Relaxed point defects in Cu10Hg3Zn2Sn5S20 (C2)

Each is one defect in a periodic cell, named by the atoms that it adds and removes. Nearby atoms may have rearranged, and its site needn't be the most stable one. Unless it was free, the lattice is the bulk crystal's, which may come from another functional.

One interstitial As atom (AsCu30Hg9S60Sn15Zn6, charge -3), loosely relaxed in r2SCAN:
121
Lattice="6.1089 -8.263 -0.001 6.1089 8.263 -0.001 -0.2059 0 24.6154" pbc="T T T"
Hg 6.169 0.032 0.035
Hg 6.186 5.51 0.033
Hg 6.165 -5.471 0.097
S 10.286 -1.267 0.55
S 4.148 -3.984 0.566
S 4.166 1.507 0.567
Cu 8.67 -2.749 1.24
Cu 8.631 2.792 1.225
Cu 2.536 0.056 1.278
S 6.927 -1.432 1.934
S 6.916 -6.896 2.035
S 6.919 4.107 2.002
Sn 4.92 -2.697 2.519
Sn 11.06 -0.012 2.521
Sn 4.932 2.776 2.529
S 9.087 1.337 2.914
S 9.099 -4.137 2.978
S 2.989 -1.328 3.026
Cu 7.472 -0.064 3.72
Cu 7.399 5.577 3.721
Cu 7.428 -5.471 3.796
S 5.748 1.325 4.296
S 5.72 -4.039 4.36
S 5.714 6.947 4.409
Hg 9.874 2.688 5.021
Hg 9.715 -2.719 5.227
Hg 3.603 0.19 5.167
S 7.85 4.187 5.488
S 7.731 -1.318 5.576
S 1.615 1.576 5.7
Cu 6.382 2.556 6.13
Cu 6.129 -2.801 6.292
Cu 0.056 -0.034 6.295
S 4.593 3.826 6.717
S 4.422 -1.432 6.95
S 10.47 1.219 6.883
Sn 2.463 -2.793 7.455
Sn 2.386 3.03 7.672
Sn 8.619 -0.247 7.779
S 6.188 -4.28 8.033
S 6.608 1.304 8.005
S 6.649 6.824 8.011
Cu 5.242 5.059 8.5
Cu 4.607 -5.748 8.734
Cu 4.804 0.051 8.681
S 8.795 -2.929 8.976
S 2.928 1.278 9.334
S 9.095 4.005 9.38
Zn 7.251 2.594 9.795
As 10.182 -1.289 9.889
Zn 1.079 -0.042 9.891
Zn 6.778 -3.055 9.981
S 5.356 3.696 10.331
S 5.232 -1.412 10.458
S 5.293 -6.97 10.556
Cu 3.43 -2.772 11.099
Cu 3.434 2.663 11.124
S 1.751 -1.343 11.699
Cu 9.563 0.157 11.664
S 7.795 -4.183 11.841
S 7.811 1.478 11.816
Sn 5.626 5.69 11.894
Sn 5.915 0.015 12.321
Sn 5.886 -5.547 12.446
S 3.975 -4.071 12.954
S 3.989 1.383 12.961
S 10.003 -1.275 13.336
Cu 2.236 -0.034 13.508
Cu 8.24 2.95 13.536
Cu 8.288 -2.766 13.585
S 6.479 4.291 14.019
S 6.551 -1.379 14.234
S 6.624 -6.956 14.302
Zn 4.791 2.861 14.617
Zn 4.704 -2.723 14.711
Zn 10.848 0.087 14.92
S 8.953 -4.207 15.288
S 2.826 -1.422 15.262
S 8.949 1.45 15.278
Cu 7.077 5.576 15.78
Cu 7.188 0.108 15.891
Cu 7.165 -5.456 15.952
S 5.453 -4.024 16.546
S 5.456 1.515 16.499
S 5.478 6.992 16.683
Sn 3.57 0.066 17.044
Sn 9.672 -2.721 17.072
Sn 9.626 2.86 17.119
S 7.701 -1.374 17.595
S 7.646 4.195 17.59
S 1.595 1.361 17.666
Cu 5.97 -2.678 18.334
Cu 5.96 2.83 18.31
Cu 5.972 -8.161 18.441
S 4.356 -1.186 18.998
S 4.34 4.305 19.038
S 10.444 1.587 19.052
Hg 2.352 -2.679 19.555
Hg 8.487 0.022 19.57
Hg 2.371 2.797 19.618
S 6.44 1.516 20.139
S 6.435 -3.99 20.166
S 6.431 7.028 20.237
Cu 4.782 -5.388 20.904
Cu 4.798 0.101 20.852
Cu 4.771 5.597 20.887
S 3.052 -4.062 21.61
S 9.165 -1.339 21.626
S 3.073 1.397 21.633
Sn 7.199 -2.704 22.094
Sn 1.096 0.069 22.142
Sn 7.212 2.807 22.065
S 5.246 -6.833 22.614
S 5.244 -1.344 22.568
S 5.248 4.146 22.586
Cu 3.542 -2.652 23.363
Cu 9.655 0.089 23.369
Cu 3.545 2.833 23.365
S 7.976 -4.018 23.989
S 1.873 -1.237 24.042
S 7.973 1.512 23.981

One interstitial As atom (AsCu30Hg9S60Sn15Zn6, charge -1), loosely relaxed in r2SCAN:
121
Lattice="6.1089 -8.263 -0.001 6.1089 8.263 -0.001 -0.2059 0 24.6154" pbc="T T T"
Hg 5.995 -0.078 0.101
Hg 5.975 5.579 0.14
S 4.16 -4.181 0.397
S 3.971 1.428 0.523
S 10.054 -1.31 0.559
Cu 8.962 2.261 0.85
Cu 8.359 -2.756 1.24
Cu 2.313 0.034 1.196
As 6.905 3.513 1.204
S 6.727 -6.934 2.029
S 6.558 -1.57 2.043
Sn 4.79 2.778 2.435
Sn 4.409 -2.887 2.51
Sn 10.911 -0.08 2.496
S 8.919 1.182 2.894
S 7.99 4.316 2.93
S 8.866 -4.189 2.971
S 2.942 -0.998 3.134
Cu 7.094 -0.023 3.649
Cu 7.11 -5.448 3.755
Cu 7.351 6.042 4.137
S 5.414 -4.071 4.444
S 5.66 1.605 4.448
S 5.455 7.05 4.559
Hg 9.545 -2.772 4.967
Hg 9.433 2.749 4.951
Hg 3.656 0.274 5.237
S 7.529 -1.254 5.584
S 1.452 1.548 5.651
S 7.594 4.433 5.882
Cu 5.915 -2.739 6.248
Cu 12.045 0.123 6.395
Cu 5.998 2.876 6.357
S 10.248 1.399 7.008
S 4.192 4.129 7.024
S 4.249 -1.381 7.092
Sn 8.318 0.009 7.515
Sn 2.213 2.824 7.572
Sn 2.266 -2.625 7.759
S 6.402 -4.035 8.111
S 6.451 1.474 8.123
S 6.411 7.038 8.2
Cu 4.686 -5.451 8.732
Cu 4.703 5.576 8.736
Cu 4.737 0.088 8.778
S 9.01 -1.413 9.393
S 2.923 1.36 9.408
S 9.058 4.099 9.523
Zn 7.132 -2.722 9.913
Zn 7.165 2.778 9.93
Zn 1.04 0.081 9.981
S 5.281 4.108 10.434
S 5.256 -6.887 10.458
S 5.277 -1.389 10.469
Cu 9.627 0.007 11.107
Cu 3.535 2.779 11.118
Cu 3.55 -2.701 11.199
S 7.881 -4.092 11.68
S 1.776 -1.323 11.724
S 7.888 1.41 11.708
Sn 5.979 -5.489 12.31
Sn 5.992 0.004 12.321
Sn 5.989 5.509 12.29
S 4.075 -4.104 12.943
S 10.185 -1.355 12.881
S 4.075 1.405 12.887
Cu 8.453 -2.757 13.47
Cu 2.355 0.008 13.512
Cu 8.45 2.747 13.5
S 6.684 -6.931 14.147
S 6.683 4.083 14.144
S 6.691 -1.437 14.157
Zn 4.829 -2.764 14.707
Zn 10.936 -0.017 14.667
Zn 4.818 2.745 14.663
S 2.941 -1.453 15.199
S 9.051 1.289 15.189
S 2.93 4.048 15.161
Cu 7.27 -5.505 15.861
Cu 7.28 -0.005 15.863
Cu 7.269 5.515 15.855
S 5.531 1.392 16.437
S 5.543 -4.103 16.493
S 5.537 6.919 16.465
Sn 9.726 -2.766 17.004
Sn 3.62 -0.007 17.048
Sn 9.741 2.733 17.039
S 7.766 4.052 17.546
S 7.756 -1.464 17.56
S 1.65 1.312 17.57
Cu 6.04 2.727 18.233
Cu 6.029 -2.766 18.304
Cu -0.071 -0.013 18.284
S 4.404 4.18 18.885
S 4.389 -1.302 18.957
S 10.507 1.442 18.952
Hg 2.397 -2.807 19.571
Hg 8.484 -0.013 19.578
Hg 2.375 2.772 19.58
S 6.417 -4.091 20.138
S 6.429 1.401 20.055
S 6.463 6.917 20.098
Cu 4.838 5.446 20.74
Cu 4.774 -5.535 20.821
Cu 4.786 -0.003 20.817
S 9.197 -1.553 21.465
S 3.041 -4.236 21.561
S 3.072 1.329 21.554
Sn 1.127 -0.057 22.034
Sn 7.154 2.688 22.007
Sn 7.155 -2.764 22.059
S 5.257 -6.992 22.519
S 5.183 -1.44 22.541
S 5.228 4.048 22.465
Cu 9.738 -0.167 23.181
Cu 3.455 -2.765 23.288
Cu 3.549 2.762 23.3
S 7.913 1.102 23.694
S 7.973 -4.06 23.958
S 1.798 -1.33 23.972
Hg 6.022 -5.586 24.54

One interstitial As atom (AsCu30Hg9S60Sn15Zn6, charge +1), loosely relaxed in r2SCAN:
121
Lattice="6.1089 -8.263 -0.001 6.1089 8.263 -0.001 -0.2059 0 24.6154" pbc="T T T"
S 10.104 -1.308 0.347
S 4.127 -4.096 0.518
S 4.077 1.45 0.565
Cu 8.507 -2.745 1.137
Cu 8.557 2.762 1.144
Cu 2.4 0.02 1.213
S 6.827 4.069 1.893
S 6.831 -1.42 1.974
S 6.781 -6.975 2.052
Sn 10.854 -0.058 2.28
Sn 4.912 -2.828 2.431
Sn 4.801 2.771 2.468
S 8.897 -4.187 2.898
S 2.986 -1.435 2.894
S 8.938 1.337 2.891
Cu 7.327 5.464 3.594
Cu 7.192 0.074 3.67
Cu 7.22 -5.481 3.77
As 5.118 6.359 4.025
S 5.564 -4.059 4.442
S 5.577 1.505 4.41
Hg 9.702 2.635 4.936
Hg 3.606 0.015 4.994
S 6.825 7.233 4.963
Hg 9.132 -3.093 5.286
S 7.531 -1.187 5.582
S 7.688 4.091 5.592
S 1.628 1.65 5.73
Cu 5.987 -2.743 6.31
Cu 6.007 2.745 6.323
Cu 6.191 -7.985 6.729
S 4.221 -1.431 7.005
S 10.353 1.339 7.043
S 4.293 4.039 7.127
Sn 2.238 -2.775 7.5
Sn 8.382 -0.018 7.577
Sn 2.302 2.782 7.756
S 6.474 -4.048 8.144
S 6.471 1.4 8.122
S 6.489 6.909 8.291
Cu 4.753 -0.013 8.745
Cu 4.764 -5.467 8.763
Cu 4.747 5.526 8.821
S 9.059 -1.452 9.426
S 9.059 4.077 9.373
S 2.996 1.264 9.501
Zn 7.2 2.75 9.929
Zn 7.167 -2.751 9.985
Zn 1.1 -0.01 10.07
S 5.32 -6.932 10.466
S 5.296 -1.437 10.467
S 5.323 4.055 10.488
Cu 3.547 -2.793 11.119
Cu 9.675 -0.011 11.138
Cu 3.575 2.746 11.183
S 7.918 -4.128 11.72
S 7.92 1.388 11.699
S 1.83 -1.393 11.783
Sn 5.999 -5.516 12.337
Sn 6.005 -0.007 12.317
Sn 6.006 5.484 12.346
S 4.082 -4.126 12.911
S 10.2 -1.372 12.911
S 4.089 1.369 12.938
Cu 8.467 -2.771 13.508
Cu 8.461 2.733 13.502
Cu 2.36 -0.016 13.552
S 6.693 -1.447 14.15
S 6.695 -6.95 14.173
S 6.698 4.053 14.182
Zn 4.818 -2.764 14.696
Zn 10.932 -0.014 14.698
Zn 4.825 2.733 14.704
S 2.928 -1.477 15.239
S 9.035 1.282 15.205
S 2.93 4.032 15.206
Cu 7.253 -5.511 15.886
Cu 7.243 -0.002 15.857
Cu 7.244 5.503 15.89
S 5.521 -4.105 16.489
S 5.524 1.4 16.499
S 5.518 6.914 16.498
Sn 9.707 -2.762 17.039
Sn 9.712 2.749 17.039
Sn 3.604 -0.004 17.062
S 7.716 -1.465 17.556
S 1.62 1.298 17.594
S 7.73 4.047 17.591
Cu 5.987 -2.764 18.294
Cu -0.121 -0.006 18.306
Cu 5.988 2.749 18.297
S 4.375 -1.288 18.983
S 10.474 1.471 18.97
S 4.364 4.216 18.963
Hg 2.352 -2.739 19.543
Hg 8.435 0.03 19.488
Hg 2.347 2.764 19.56
S 6.39 -4.081 20.13
S 6.386 1.433 20.137
S 6.394 6.932 20.143
Cu 4.724 -5.481 20.821
Cu 4.73 0.015 20.831
Cu 4.724 5.518 20.814
S 9.099 -1.42 21.499
S 3.021 -4.155 21.584
S 3.024 1.339 21.587
Sn 7.144 -2.763 22.029
Sn 1.047 -0.005 22.037
Sn 7.144 2.775 22.014
S 5.181 -6.928 22.535
S 5.157 4.077 22.54
S 5.177 -1.425 22.556
Cu 9.512 0.061 23.176
Cu 3.471 -2.744 23.331
Cu 3.463 2.752 23.331
S 7.881 1.463 23.934
S 7.895 -4.08 23.95
S 1.816 -1.294 23.982
Hg 5.868 5.56 24.477
Hg 5.948 -5.619 24.584
Hg 5.888 -0.019 24.552

One interstitial As atom (AsCu30Hg9S60Sn15Zn6, atomic moments summing to 0.8 μB), loosely relaxed in r2SCAN:
121
Lattice="6.1089 -8.263 -0.001 6.1089 8.263 -0.001 -0.2059 0 24.6154" pbc="T T T"
S 10.16 -1.335 0.366
S 4.171 -4.138 0.511
S 4.094 1.429 0.556
Cu 8.645 2.645 1.105
Cu 8.575 -2.795 1.165
Cu 2.428 -0.015 1.21
S 6.913 3.931 1.826
S 6.882 -1.445 1.968
S 6.812 -7.005 2.057
Sn 4.941 -2.83 2.417
Sn 10.919 -0.136 2.354
Sn 4.819 2.776 2.459
S 8.932 -4.198 2.934
S 3 -1.487 2.88
S 8.993 1.27 2.902
Cu 7.561 5.221 3.626
Cu 7.247 -5.49 3.745
Cu 7.216 0.046 3.682
As 5.32 6.17 3.904
S 5.596 -4.058 4.429
S 5.554 1.465 4.386
Hg 9.785 2.588 4.915
Hg 3.517 0.045 4.967
S 6.849 7.119 5.128
Hg 9.362 -2.708 5.282
S 7.439 -1.183 5.641
S 7.709 3.962 5.586
S 1.569 1.67 5.741
Cu 5.885 -2.746 6.316
Cu 5.938 2.718 6.299
Cu 6.1 -8.001 6.709
S 4.144 -1.415 6.992
S 10.309 1.353 7.087
S 4.279 4.084 7.113
Sn 2.12 -2.724 7.407
Sn 8.315 0.023 7.593
Sn 2.275 2.852 7.705
S 6.396 1.418 8.143
S 6.42 -4.023 8.16
S 6.424 6.95 8.346
Cu 4.658 0.003 8.73
Cu 4.687 -5.416 8.786
Cu 4.694 5.551 8.838
S 8.971 4.133 9.333
S 9.006 -1.425 9.436
S 2.93 1.319 9.478
Zn 7.141 2.795 9.916
Zn 7.119 -2.715 9.981
Zn 1.058 0.04 10.074
S 5.261 -6.896 10.479
S 5.236 -1.411 10.46
S 5.261 4.081 10.51
Cu 3.48 -2.769 11.093
Cu 9.624 0.014 11.143
Cu 3.513 2.76 11.18
S 7.867 -4.101 11.722
S 7.871 1.422 11.693
S 1.789 -1.356 11.792
Sn 5.954 -5.489 12.336
Sn 5.962 0.016 12.299
Sn 5.974 5.511 12.341
S 4.038 -4.09 12.904
S 10.166 -1.348 12.916
S 4.053 1.396 12.943
Cu 8.435 -2.752 13.504
Cu 8.428 2.754 13.495
Cu 2.329 0.007 13.56
S 6.662 -1.42 14.14
S 6.662 -6.923 14.175
S 6.669 4.08 14.184
Zn 4.791 -2.736 14.685
Zn 10.902 0.009 14.693
Zn 4.797 2.762 14.701
S 2.906 -1.453 15.243
S 9.012 1.307 15.201
S 2.906 4.059 15.204
Cu 7.242 -5.496 15.888
Cu 7.232 0.009 15.851
Cu 7.233 5.516 15.894
S 5.508 -4.083 16.477
S 5.514 1.418 16.488
S 5.507 6.934 16.49
Sn 9.709 -2.757 17.042
Sn 9.713 2.756 17.04
Sn 3.607 0.004 17.068
S 7.722 -1.452 17.548
S 1.626 1.314 17.591
S 7.738 4.063 17.591
Cu 5.998 -2.756 18.289
Cu -0.107 0.001 18.301
Cu 6.001 2.754 18.288
S 4.389 -1.281 18.984
S 10.484 1.472 18.963
S 4.376 4.216 18.956
Hg 8.452 0.017 19.508
Hg 2.385 -2.758 19.568
Hg 2.365 2.756 19.584
S 6.414 -4.077 20.122
S 6.415 1.438 20.125
S 6.429 6.932 20.126
Cu 4.769 -5.497 20.823
Cu 4.78 0.008 20.843
Cu 4.785 5.502 20.813
S 9.144 -1.451 21.482
S 3.06 -4.175 21.587
S 3.061 1.327 21.584
Sn 7.177 -2.774 22.037
Sn 1.089 -0.029 22.04
Sn 7.18 2.754 22.027
S 5.231 -6.946 22.53
S 5.209 4.072 22.542
S 5.217 -1.433 22.563
Cu 9.595 0.001 23.171
Cu 3.522 -2.762 23.344
Cu 3.516 2.75 23.33
S 7.934 -4.092 23.945
S 7.941 1.387 23.89
S 1.847 -1.321 23.972
Hg 5.999 -5.647 24.6
Hg 5.909 -0.017 24.598
Hg 5.916 5.507 24.567
